Relaxed structures from a DFT study of interstitial Ti inside the layer in free-standing monolayer InSe

They can include metastable forms and reference structures, such as a clean host or a free molecule. Learned potentials proposed many of the starting structures, and made any amorphous part.

A slab (In72Se72Ti, charge -2, net moment 2 μB), relaxed in HSE06:
145
Lattice="24.2335 0 0 -12.1167 20.9868 0 0 0 21" pbc="T T F"
Se 10.13 19.802 7.398
Se 0.075 2.621 7.479
Se 7.867 16.115 7.478
Se 16.144 2.34 7.725
Se 20.196 2.356 7.711
Se -2.036 5.902 7.747
Se 3.969 16.302 7.747
Se 6.039 19.809 7.711
Se 8.071 2.32 7.845
Se 12.103 2.33 7.793
Se 6.071 5.82 7.838
Se 10.102 5.828 7.826
Se 14.131 5.844 7.792
Se 2.061 5.887 7.795
Se 18.165 5.871 7.751
Se 4.043 9.326 7.807
Se 8.094 9.323 7.838
Se 12.124 9.341 7.845
Se -4.07 9.381 7.809
Se -0.01 9.359 7.791
Se 16.138 9.371 7.832
Se 1.988 12.82 7.791
Se 6.031 12.763 7.795
Se -2.064 12.852 7.831
Se -0.061 16.325 7.809
Se -2.065 19.816 7.833
Se 1.98 19.811 7.751
Se 4.054 2.285 7.91
Se 10.146 12.837 7.909
Se -6.124 12.891 7.892
Se -4.127 16.349 7.891
Se 14.092 12.886 7.953
Se 11.992 16.382 8.027
Se -6.132 19.831 7.953
Se -10.209 19.9 8.025
Se -8.273 16.437 8.088
In 8.213 20.91 8.836
In 23.975 0.39 8.938
In -1.962 3.496 8.926
In 6.089 17.441 8.925
In 9.629 17.52 8.941
In 1.993 3.533 9.023
In 14.148 3.492 9.017
In 18.19 3.503 8.961
In -4.046 7.021 9.025
In -0.003 7.009 9.022
In 16.16 7.013 9.038
In 4.027 13.988 9.022
In 8.036 13.998 9.022
In 1.995 17.484 9.025
In -0.012 20.975 9.038
In 4.042 20.973 8.961
In 6.058 3.491 9.111
In 10.097 3.49 9.073
In 4.054 7.012 9.082
In 8.085 6.992 9.086
In 12.124 7.001 9.073
In -6.079 10.536 9.093
In -2.031 10.509 9.059
In 2.018 10.496 9.053
In 6.053 10.474 9.082
In 10.104 10.499 9.111
In 14.126 10.527 9.121
In -4.075 14.013 9.121
In -0.018 13.995 9.059
In -2.066 17.487 9.093
In -4.072 20.98 9.121
In 12.087 14.087 9.25
In 16.1 14.069 9.2
In -6.153 17.499 9.2
In -8.175 20.965 9.249
In 13.829 17.667 9.423
Ti 10.286 19.715 10.473
In -1.912 3.345 11.729
In 6.247 17.475 11.728
In 1.992 3.439 11.836
In 14.162 3.484 11.815
In 18.193 3.5 11.754
In -4 6.947 11.821
In 0.008 6.964 11.82
In 16.182 6.982 11.835
In 4.072 14.002 11.82
In 8.116 14.046 11.836
In 2.083 17.481 11.821
In 8.147 20.948 11.847
In 0.026 20.972 11.836
In 4.047 20.972 11.754
In 6.071 3.489 11.905
In 10.113 3.489 11.87
In 4.05 6.987 11.876
In 8.087 6.991 11.885
In 12.133 6.988 11.87
In -6.027 10.469 11.891
In -1.998 10.474 11.858
In 2.036 10.485 11.853
In 6.072 10.49 11.876
In 10.112 10.488 11.905
In 14.163 10.47 11.915
In -4.013 13.977 11.92
In 0.029 13.984 11.858
In -1.981 17.476 11.891
In -4.005 20.976 11.916
In -8.042 13.968 11.994
In -6.019 17.471 11.993
In 12.179 14.014 12.06
In 10.494 17.502 12.126
In 12.302 20.642 12.128
In -8.066 20.923 12.06
In -10.08 17.48 12.219
Se 16.188 2.314 13.029
Se 20.202 2.355 12.98
Se -1.99 5.735 13.014
Se 4.138 16.346 13.014
Se 6.043 19.805 12.98
Se 0.047 2.259 13.109
Se 12.151 2.322 13.089
Se 2.024 5.806 13.078
Se 6.073 5.834 13.145
Se 10.116 5.82 13.127
Se 14.163 5.806 13.089
Se 18.194 5.804 13.066
Se -4 9.275 13.104
Se 0.02 9.299 13.093
Se 4.045 9.325 13.126
Se 8.082 9.315 13.145
Se 16.191 9.281 13.137
Se -1.972 12.799 13.128
Se 2.056 12.824 13.094
Se 6.083 12.835 13.078
Se 0.066 16.317 13.104
Se 8.168 16.322 13.107
Se -1.96 19.815 13.137
Se 2.052 19.819 13.066
Se 8.111 2.337 13.154
Se 4.045 2.367 13.151
Se 12.13 9.298 13.153
Se 14.194 12.74 13.239
Se -5.994 12.769 13.192
Se 10.071 12.804 13.151
Se -3.956 16.297 13.192
Se -5.956 19.815 13.239
Se -7.954 16.253 13.304
Se 9.938 19.911 13.467
Se 12.321 16.134 13.602
Se -9.833 19.741 13.601

A slab (In72Se72Ti, charge -1, net moment 1 μB), relaxed in HSE06:
145
Lattice="24.2335 0 0 -12.1167 20.9868 0 0 0 21" pbc="T T F"
Se 0.064 2.611 7.471
Se 7.868 16.128 7.471
Se 10.088 19.826 7.579
Se 12.091 2.334 7.742
Se 16.128 2.348 7.672
Se 20.183 2.373 7.686
Se -2.042 5.912 7.705
Se 2.052 5.892 7.75
Se 14.121 5.851 7.742
Se 18.155 5.883 7.698
Se -0.016 9.362 7.749
Se 1.981 12.821 7.748
Se 6.02 12.765 7.75
Se 3.956 16.301 7.705
Se 1.963 19.811 7.698
Se 6.017 19.81 7.686
Se 8.063 2.323 7.794
Se 6.062 5.824 7.79
Se 10.093 5.832 7.775
Se 4.035 9.329 7.765
Se 8.084 9.327 7.79
Se 12.116 9.345 7.794
Se -4.074 9.382 7.765
Se 16.132 9.376 7.782
Se -6.123 12.888 7.844
Se -2.068 12.853 7.785
Se -4.125 16.347 7.844
Se -0.065 16.326 7.765
Se -2.074 19.817 7.782
Se 4.047 2.292 7.858
Se 10.135 12.838 7.858
Se 14.093 12.885 7.9
Se -6.132 19.829 7.9
Se -8.247 16.421 8.021
Se 12.007 16.384 7.999
Se -10.205 19.884 8
In 8.105 20.971 8.837
In 16.116 0.004 8.916
In -0.163 0.442 8.946
In -1.977 3.538 8.893
In 18.151 3.53 8.916
In 6.045 17.432 8.893
In 9.633 17.409 8.946
In 10.087 3.496 9.024
In 14.129 3.502 8.968
In 2.013 3.557 8.99
In -0.005 7.021 8.984
In 4.052 7.017 9.039
In 8.078 6.995 9.039
In 12.113 7.005 9.024
In 16.145 7.021 8.99
In 20.172 7.03 8.984
In -2.036 10.513 9.019
In 2.011 10.498 9.013
In 6.047 10.471 9.039
In 18.149 10.534 9.049
In -0.025 13.996 9.019
In 4.014 13.983 8.984
In 8.023 13.967 8.99
In -2.068 17.491 9.049
In 1.978 17.491 8.984
In -0.028 20.983 8.99
In 8.044 0.001 9.071
In 6.058 3.498 9.063
In 10.097 10.493 9.063
In 14.119 10.522 9.071
In -4.075 14.012 9.078
In 12.088 14.061 9.196
In 16.106 14.05 9.156
In -6.134 17.502 9.156
In -8.153 20.977 9.196
In 13.922 17.612 9.363
Ti 10.435 19.625 10.388
In 16.112 0.002 11.708
In 20.126 0.039 11.706
In -1.921 3.373 11.695
In 18.151 3.535 11.708
In 6.216 17.466 11.695
In 2.005 3.454 11.801
In 10.103 3.496 11.822
In 14.142 3.494 11.767
In -4.013 6.954 11.78
In 0.006 6.973 11.782
In 4.046 6.991 11.835
In 8.08 6.994 11.838
In 12.121 6.992 11.822
In 16.165 6.994 11.788
In -6.035 10.468 11.847
In -2.004 10.478 11.817
In 2.029 10.488 11.813
In 6.066 10.49 11.835
In 0.021 13.985 11.817
In 4.062 13.997 11.782
In 8.109 14.025 11.801
In -1.986 17.481 11.847
In 2.068 17.487 11.78
In 0.006 20.98 11.788
In 6.073 3.497 11.857
In 10.105 10.481 11.857
In 14.155 10.467 11.867
In -4.015 13.977 11.877
In -4.007 20.984 11.867
In -8.041 13.963 11.95
In 12.177 13.984 12.006
In 10.492 17.433 12.042
In -6.015 17.471 11.95
In -11.872 20.672 12.042
In -8.041 20.938 12.006
In -10.061 17.468 12.172
Se 20.175 2.373 12.911
Se 6.013 19.817 12.911
Se 0.045 2.24 13.041
Se 12.138 2.327 13.042
Se 16.169 2.324 12.986
Se -1.996 5.739 12.977
Se 2.017 5.809 13.043
Se 14.151 5.813 13.042
Se 18.177 5.822 13.029
Se 6.074 12.838 13.043
Se 4.129 16.348 12.976
Se 8.179 16.329 13.041
Se 2.027 19.823 13.029
Se 8.104 2.34 13.107
Se 4.046 2.369 13.109
Se 6.066 5.837 13.1
Se 10.107 5.824 13.08
Se -4.006 9.277 13.062
Se 0.014 9.302 13.055
Se 4.039 9.327 13.084
Se 8.075 9.317 13.1
Se 12.122 9.3 13.107
Se 16.181 9.287 13.093
Se -5.998 12.769 13.148
Se -1.977 12.801 13.089
Se 2.048 12.826 13.055
Se 10.069 12.8 13.109
Se -3.96 16.299 13.148
Se 0.06 16.319 13.062
Se -1.972 19.819 13.093
Se 9.866 19.954 13.133
Se 14.19 12.74 13.193
Se -5.958 19.816 13.193
Se -7.951 16.25 13.262
Se 12.308 16.134 13.529
Se -9.838 19.75 13.529

A slab (In72Se72Ti, charge -1, net moment 1 μB), relaxed in HSE06:
145
Lattice="24.2335 0 0 -12.1167 20.9868 0 0 0 21" pbc="T T F"
Se 5.752 19.674 7.347
Se 20.186 2.492 7.477
Se 16.135 2.331 7.644
Se 18.15 5.898 7.629
Se 1.901 19.788 7.619
Se 8.069 2.333 7.715
Se 12.087 2.334 7.659
Se 6.056 5.836 7.738
Se 10.081 5.846 7.698
Se 2.036 5.853 7.719
Se 14.116 5.855 7.655
Se -4.034 9.324 7.696
Se 0 9.301 7.733
Se 4.046 9.329 7.744
Se 8.077 9.345 7.732
Se 12.102 9.357 7.708
Se 16.135 9.37 7.682
Se -6.072 12.835 7.72
Se -2.029 12.805 7.713
Se 2.01 12.794 7.719
Se 6.067 12.831 7.741
Se 14.113 12.876 7.732
Se -4.061 16.306 7.73
Se -0.035 16.287 7.69
Se 4.001 16.269 7.702
Se -6.004 19.785 7.694
Se -2.048 19.803 7.684
Se 4.051 2.327 7.794
Se -1.993 5.774 7.757
Se 10.091 12.862 7.757
Se 8.113 16.343 7.829
Se -8.12 16.355 7.815
Se 12.07 16.426 7.916
Se -10.135 19.88 7.932
Se 0.071 2.168 7.965
Se 9.895 19.963 8.113
In 19.657 0.144 8.668
In 18.189 3.536 8.845
In 3.962 20.933 8.828
In 12.076 0.001 8.923
In 10.093 3.506 8.944
In 14.12 3.507 8.888
In 12.11 7.011 8.937
In 16.139 7.023 8.91
In 20.192 6.973 8.93
In 18.175 10.489 8.947
In 1.983 17.482 8.916
In 6.004 17.54 8.891
In 22.204 3.385 8.972
In 6.07 3.504 9.001
In 2.031 3.554 9.028
In 0.005 6.969 9.002
In 4.039 6.998 9.004
In 8.075 7.007 8.977
In -2.022 10.475 8.969
In 2.009 10.474 8.99
In 6.059 10.503 8.995
In 10.094 10.519 8.984
In 14.124 10.528 8.955
In -4.042 13.976 8.976
In -0.01 13.969 8.964
In 4.021 13.964 8.982
In 8.065 13.998 9.033
In 12.105 14.029 9.028
In 16.149 13.998 9.002
In -6.056 17.49 9.018
In -2.032 17.48 8.956
In -7.976 20.945 9.001
In -4.029 20.984 8.971
In -10.099 17.561 9.137
In 10.026 17.58 9.185
In 0.898 0.412 9.919
In 10.317 20.536 10.796
In 19.832 0.188 11.482
In 18.157 3.54 11.646
In 4.013 20.961 11.635
In 12.12 0.004 11.718
In 10.099 3.503 11.742
In 14.115 3.506 11.682
In 12.112 6.999 11.735
In 16.144 7.003 11.707
In 20.187 6.976 11.729
In -6.045 10.469 11.747
In 2.015 17.494 11.716
In 6.071 17.543 11.705
In 22.173 3.413 11.783
In 2.001 3.461 11.829
In 6.068 3.499 11.796
In 0.012 6.955 11.802
In 4.024 6.984 11.806
In 8.074 7 11.774
In -2.013 10.471 11.767
In 2.016 10.48 11.789
In 6.059 10.502 11.794
In 10.093 10.5 11.783
In 14.146 10.482 11.752
In 12.153 13.939 11.818
In -8.047 13.955 11.798
In -4.02 13.971 11.774
In 0.007 13.976 11.763
In 4.043 13.984 11.776
In 8.085 14.008 11.828
In -6.021 17.499 11.822
In -2 17.483 11.756
In -8.012 20.975 11.802
In -3.999 20.978 11.769
In -10.048 17.473 11.934
In 10.19 17.526 12.058
Ti -11.786 20.901 12.632
Se 16.143 2.321 12.87
Se 8.109 2.331 13.019
Se 12.126 2.336 12.974
Se 20.07 2.358 12.996
Se -2.05 5.801 12.99
Se 6.07 5.837 13.044
Se 10.106 5.832 13.005
Se 14.134 5.823 12.965
Se 18.141 5.845 12.966
Se -4.036 9.301 13.003
Se -0.004 9.31 13.034
Se 4.044 9.331 13.042
Se 8.08 9.327 13.038
Se 12.123 9.319 13.007
Se 16.16 9.311 12.994
Se -6.022 12.78 13.03
Se -2.002 12.803 13.023
Se 2.021 12.821 13.031
Se -3.99 16.297 13.03
Se 0.021 16.314 12.999
Se 4.049 16.347 12.959
Se -1.973 19.814 13.007
Se 2.012 19.824 12.962
Se 6.002 19.852 12.976
Se 4.07 2.329 13.059
Se 2.031 5.841 13.088
Se 6.051 12.829 13.057
Se 10.1 12.812 13.067
Se 14.177 12.77 13.056
Se 12.203 16.193 13.148
Se -7.988 16.251 13.085
Se 8.021 16.348 13.063
Se -5.94 19.816 13.079
Se -0.027 2.42 13.169
Se -9.699 19.682 13.353
Se 10.686 19.563 13.653

A slab (In72Se72Ti, charge +2, net moment 2 μB), relaxed in rev-vdW-DF2:
145
Lattice="24.2958 0 0 -12.1479 21.0408 0 0 0 21" pbc="T T F"
Se 4.067 2.348 7.792
Se 8.105 2.338 7.789
Se 12.141 2.338 7.789
Se 16.179 2.348 7.793
Se 0.025 2.402 7.789
Se 20.221 2.401 7.789
Se -2.025 5.844 7.809
Se 10.123 5.845 7.788
Se 2.033 5.87 7.786
Se 6.078 5.85 7.789
Se 14.169 5.85 7.789
Se 18.213 5.87 7.787
Se 8.096 9.346 7.789
Se 12.151 9.346 7.789
Se -4.047 9.354 7.796
Se -0.002 9.354 7.796
Se 4.045 9.354 7.789
Se 16.202 9.354 7.789
Se 6.056 12.838 7.787
Se 10.123 12.838 7.793
Se 14.19 12.838 7.787
Se -6.07 12.859 7.797
Se -2.025 12.858 7.795
Se 2.021 12.859 7.797
Se 8.056 16.311 7.789
Se 12.19 16.311 7.789
Se -8.099 16.365 7.81
Se -4.048 16.362 7.797
Se -0.001 16.362 7.797
Se 4.049 16.365 7.809
Se -10.055 19.862 7.789
Se -6.048 19.867 7.787
Se -2.025 19.867 7.789
Se 1.998 19.867 7.787
Se 6.006 19.862 7.789
Se 10.123 19.872 8.033
In 0.21 0.121 9.032
In 20.037 0.121 9.033
In 10.123 17.292 9.032
In 4.136 0.028 9.09
In 8.121 0.008 9.087
In 12.125 0.008 9.087
In 16.111 0.028 9.09
In -2.025 3.533 9.103
In 6.104 3.524 9.086
In 10.123 3.515 9.085
In 14.142 3.525 9.086
In 2.092 3.568 9.09
In 18.155 3.568 9.09
In -4.058 7.031 9.092
In 0.009 7.031 9.092
In 4.068 7.029 9.087
In 8.105 7.01 9.085
In 12.141 7.01 9.085
In 16.179 7.029 9.087
In -6.073 10.521 9.09
In -2.025 10.527 9.091
In 2.024 10.521 9.09
In 6.07 10.497 9.087
In 10.123 10.485 9.086
In 14.177 10.497 9.087
In 8.079 13.939 9.09
In 12.167 13.939 9.09
In -8.088 14.011 9.092
In -4.044 14.024 9.092
In -0.005 14.024 9.092
In 4.039 14.011 9.092
In -10.101 17.521 9.104
In -6.054 17.533 9.092
In -2.025 17.533 9.09
In 2.005 17.533 9.092
In 6.051 17.521 9.104
Ti 10.123 19.872 10.6
In 4.144 0.031 11.899
In 8.123 0.009 11.897
In 12.123 0.009 11.897
In 16.102 0.031 11.899
In -2.025 3.529 11.903
In 6.108 3.526 11.896
In 10.123 3.515 11.894
In 14.139 3.526 11.896
In 2.099 3.574 11.899
In 18.148 3.574 11.899
In -4.058 7.031 11.9
In 0.009 7.031 11.899
In 4.069 7.03 11.896
In 8.106 7.009 11.894
In 12.141 7.009 11.895
In 16.177 7.03 11.896
In -6.073 10.521 11.899
In -2.025 10.527 11.899
In 2.024 10.521 11.899
In 6.069 10.495 11.896
In 10.123 10.481 11.896
In 14.177 10.495 11.897
In 8.078 13.93 11.899
In 12.169 13.93 11.899
In -8.088 14.011 11.9
In -4.044 14.024 11.899
In -0.006 14.024 11.899
In 4.039 14.011 11.9
In -10.104 17.523 11.904
In -6.054 17.533 11.9
In -2.025 17.533 11.899
In 2.005 17.533 11.9
In 6.054 17.523 11.903
In 0.243 0.14 11.961
In 20.004 0.14 11.961
In 10.123 17.254 11.96
Se 10.123 19.872 13.056
Se 8.107 2.34 13.193
Se 12.139 2.34 13.193
Se 0.038 2.411 13.213
Se 4.074 2.352 13.196
Se 16.173 2.352 13.196
Se 20.208 2.411 13.214
Se -2.025 5.846 13.186
Se 10.123 5.845 13.192
Se 2.037 5.874 13.202
Se 6.079 5.851 13.193
Se 14.167 5.851 13.193
Se 18.209 5.874 13.203
Se 8.096 9.343 13.193
Se 12.151 9.343 13.193
Se -4.048 9.355 13.194
Se -0.002 9.355 13.193
Se 4.046 9.353 13.197
Se 16.201 9.353 13.197
Se 6.055 12.832 13.203
Se 10.123 12.83 13.196
Se 14.192 12.832 13.203
Se -6.07 12.858 13.194
Se -2.025 12.858 13.196
Se 2.021 12.858 13.194
Se 8.054 16.296 13.213
Se 12.191 16.295 13.214
Se -8.097 16.364 13.186
Se -4.047 16.362 13.194
Se -0.002 16.362 13.194
Se 4.048 16.364 13.186
Se -10.041 19.869 13.214
Se -6.042 19.868 13.203
Se -2.025 19.868 13.197
Se 1.993 19.868 13.203
Se 5.992 19.869 13.213

A slab (In72Se72Ti, charge +1, net moment 3 μB), relaxed in rev-vdW-DF2:
145
Lattice="24.2958 0 0 -12.1479 21.0408 0 0 0 21" pbc="T T F"
Se 0.015 2.399 7.75
Se 8.053 16.321 7.75
Se 12.195 16.32 7.749
Se 6.013 19.853 7.75
Se 4.052 2.339 7.817
Se 8.102 2.337 7.796
Se 12.145 2.337 7.796
Se 16.194 2.339 7.817
Se 20.232 2.399 7.751
Se -2.024 5.837 7.824
Se 6.076 5.846 7.796
Se 10.124 5.844 7.796
Se 14.171 5.846 7.796
Se 2.034 5.868 7.791
Se 18.213 5.868 7.791
Se 8.098 9.348 7.796
Se 12.15 9.348 7.796
Se -4.047 9.353 7.798
Se -0.002 9.353 7.798
Se 4.047 9.353 7.795
Se 16.201 9.352 7.795
Se 6.059 12.838 7.791
Se 14.189 12.838 7.79
Se -6.07 12.858 7.798
Se -2.024 12.858 7.798
Se 2.021 12.858 7.798
Se 10.124 12.854 7.816
Se -8.103 16.368 7.823
Se -4.047 16.361 7.799
Se -0.001 16.361 7.799
Se 4.054 16.367 7.823
Se -10.062 19.853 7.751
Se -6.048 19.867 7.791
Se -2.024 19.868 7.795
Se 2 19.867 7.791
Se 10.124 19.871 8.052
In 8.115 0.004 9.091
In 12.133 0.004 9.091
In 0.278 0.16 9.092
In 19.969 0.159 9.091
In 6.092 3.516 9.091
In 10.124 3.51 9.09
In 14.155 3.516 9.091
In 22.272 3.497 9.098
In 2.047 3.551 9.091
In 18.199 3.551 9.091
In -4.057 7.025 9.094
In 0.008 7.025 9.094
In 4.062 7.024 9.091
In 8.102 7.011 9.089
In 12.145 7.011 9.089
In 16.186 7.024 9.091
In -6.072 10.52 9.09
In -2.024 10.524 9.092
In 2.024 10.52 9.091
In 6.071 10.504 9.091
In 10.124 10.499 9.091
In 14.176 10.504 9.09
In -8.092 14.013 9.093
In -4.045 14.025 9.092
In -0.003 14.025 9.092
In 4.043 14.014 9.093
In 8.072 13.985 9.09
In 12.176 13.984 9.09
In 10.125 17.212 9.09
In -6.059 17.534 9.094
In -2.024 17.532 9.091
In 2.011 17.534 9.093
In 6.081 17.537 9.096
In 14.166 17.537 9.097
In -8.048 21.038 9.09
In 4 21.038 9.09
Ti 10.124 19.871 10.503
In 8.115 0.005 11.898
In 12.132 0.005 11.898
In 0.282 0.16 11.916
In 19.967 0.161 11.916
In 6.093 3.517 11.897
In 10.124 3.511 11.898
In 14.154 3.517 11.898
In 22.272 3.496 11.904
In 2.048 3.551 11.903
In 18.198 3.551 11.904
In -4.057 7.025 11.899
In 0.009 7.025 11.899
In 4.063 7.024 11.898
In 8.103 7.011 11.897
In 12.144 7.011 11.897
In 16.185 7.024 11.898
In -6.072 10.52 11.899
In -2.024 10.524 11.899
In 2.024 10.52 11.899
In 6.071 10.503 11.898
In 10.124 10.498 11.897
In 14.176 10.503 11.897
In -8.091 14.013 11.899
In -4.045 14.024 11.898
In -0.003 14.024 11.898
In 4.043 14.013 11.899
In 8.072 13.983 11.903
In 12.175 13.983 11.903
In 10.123 17.21 11.915
In -6.059 17.534 11.899
In -2.024 17.532 11.899
In 2.01 17.534 11.899
In 6.081 17.538 11.903
In 14.165 17.537 11.903
In -8.047 21.038 11.903
In 3.999 21.038 11.903
Se 10.125 19.872 12.954
Se 4.056 2.341 13.175
Se 8.103 2.339 13.192
Se 12.144 2.339 13.192
Se 16.191 2.341 13.176
Se -2.024 5.84 13.171
Se 6.078 5.847 13.192
Se 10.124 5.844 13.191
Se 14.169 5.847 13.192
Se 2.036 5.87 13.201
Se 18.211 5.87 13.201
Se 8.098 9.346 13.192
Se 12.149 9.346 13.192
Se -4.047 9.355 13.192
Se -0.001 9.355 13.192
Se 4.047 9.352 13.194
Se 16.2 9.352 13.193
Se 6.058 12.835 13.2
Se 10.124 12.85 13.176
Se 14.19 12.835 13.2
Se -6.069 12.857 13.192
Se -2.024 12.858 13.192
Se 2.021 12.857 13.192
Se 8.051 16.316 13.249
Se 12.196 16.315 13.249
Se -8.101 16.365 13.171
Se -4.047 16.361 13.192
Se -0.002 16.361 13.192
Se 4.053 16.366 13.172
Se -6.045 19.868 13.201
Se -2.024 19.868 13.194
Se 1.997 19.868 13.201
Se 6.008 19.854 13.25
Se 0.019 2.403 13.251
Se 20.228 2.403 13.251
Se -10.056 19.853 13.25

A slab (In72Se72Ti, net moment 2 μB), relaxed in r2SCAN+rVV10:
145
Lattice="24.0428 0 0 -12.0214 20.8217 0 0 0 21" pbc="T T F"
Se 20.031 2.493 7.381
Se 5.824 19.558 7.352
Se 18.014 5.858 7.529
Se 1.933 19.642 7.536
Se 7.999 2.319 7.604
Se 11.996 2.318 7.558
Se 16.016 2.315 7.564
Se -1.98 5.776 7.624
Se 2.01 5.777 7.64
Se 6.004 5.788 7.634
Se 10.002 5.801 7.595
Se 14.008 5.811 7.558
Se 0.014 9.244 7.633
Se -3.995 9.266 7.598
Se 4.019 9.259 7.649
Se 8.014 9.273 7.635
Se 12.008 9.285 7.613
Se 16.016 9.296 7.585
Se -6.013 12.738 7.625
Se -1.997 12.719 7.618
Se 2.017 12.714 7.631
Se 14.012 12.767 7.639
Se -4.019 16.19 7.63
Se -0.009 16.175 7.603
Se 4.009 16.171 7.636
Se -6.019 19.65 7.635
Se -2.028 19.652 7.582
Se 4.004 2.305 7.669
Se 6.04 12.75 7.666
Se 10.016 12.761 7.673
Se -8.037 16.213 7.698
Se 0.035 2.188 7.798
Se 8.092 16.252 7.777
Se 11.987 16.273 7.844
Se -10.086 19.688 7.823
Se 10.044 19.781 7.959
In 19.751 0.134 8.472
In 11.993 0.005 8.838
In 14.001 3.488 8.818
In 18.029 3.533 8.78
In 16.012 6.971 8.835
In 3.955 20.79 8.789
In 8.015 0.004 8.875
In 22.032 3.437 8.867
In 2.011 3.484 8.947
In 6.014 3.474 8.912
In 10.01 3.481 8.859
In 0.008 6.934 8.919
In 4.007 6.941 8.92
In 20.032 6.941 8.853
In 8.011 6.951 8.896
In 12.013 6.956 8.86
In -6.006 10.412 8.874
In -1.995 10.406 8.893
In 2.007 10.406 8.917
In 6.018 10.424 8.924
In 10.014 10.429 8.916
In 14.019 10.436 8.882
In -8.01 13.879 8.929
In -3.999 13.874 8.9
In 0.006 13.871 8.895
In 4.007 13.869 8.925
In -6.001 17.35 8.938
In -2.004 17.349 8.88
In 1.986 17.355 8.862
In 5.991 17.392 8.88
In -7.991 20.813 8.942
In 8.024 13.898 8.981
In 12.023 13.885 8.968
In -9.986 17.375 9.056
In 10.005 17.438 9.168
In 0.188 0.08 9.47
In 19.294 0.354 11.21
In 9.899 20.34 11.25
In 12.01 0.01 11.623
In 10.017 3.482 11.644
In 13.992 3.492 11.598
In 17.993 3.57 11.573
In 12.014 6.946 11.645
In 20.032 6.936 11.641
In 16.012 6.956 11.62
In 2.001 17.353 11.648
In 3.906 20.799 11.589
In 4.144 0.002 11.719
In 8.075 0.004 11.656
In 22.013 3.43 11.654
In 2.014 3.456 11.728
In 6.025 3.477 11.696
In 0.001 6.914 11.704
In 4 6.931 11.707
In 8.011 6.945 11.681
In -5.992 10.388 11.659
In -1.988 10.396 11.677
In 2.007 10.403 11.702
In 6.014 10.414 11.71
In 10.014 10.409 11.701
In 14.042 10.387 11.665
In -7.974 13.836 11.713
In 12.075 13.783 11.741
In -3.979 13.862 11.684
In 0.016 13.868 11.679
In 4.017 13.878 11.707
In -5.965 17.338 11.725
In -1.978 17.346 11.666
In 6.029 17.403 11.672
In 8.027 13.887 11.765
In -9.948 17.31 11.835
In 10.139 17.287 12.019
Ti -11.644 20.71 12.446
Se 16.012 2.322 12.815
Se 8.042 2.314 12.943
Se 12.024 2.32 12.904
Se 19.931 2.324 12.868
Se -2.035 5.759 12.93
Se 10.025 5.785 12.935
Se 14.022 5.784 12.902
Se 18.003 5.824 12.919
Se -3.994 9.233 12.938
Se 12.031 9.243 12.944
Se 16.043 9.236 12.933
Se 0.022 16.186 12.942
Se 4.019 16.222 12.927
Se -1.963 19.662 12.938
Se 1.957 19.665 12.929
Se 5.939 19.722 12.923
Se -0.027 2.336 13.004
Se 4.04 2.315 12.999
Se 2.005 5.778 13
Se 6.02 5.788 12.971
Se 0.002 9.237 12.967
Se 4.011 9.249 12.978
Se 8.016 9.246 12.976
Se -5.962 12.679 12.964
Se -1.978 12.705 12.959
Se 2.011 12.721 12.974
Se 6.008 12.721 13.004
Se 10.028 12.7 13.019
Se 14.087 12.651 13.003
Se -7.911 16.115 13.028
Se -3.95 16.171 12.966
Se 7.964 16.21 13.049
Se -5.879 19.658 12.989
Se 12.159 16.022 13.108
Se -9.607 19.535 13.234
Se 10.693 19.355 13.648
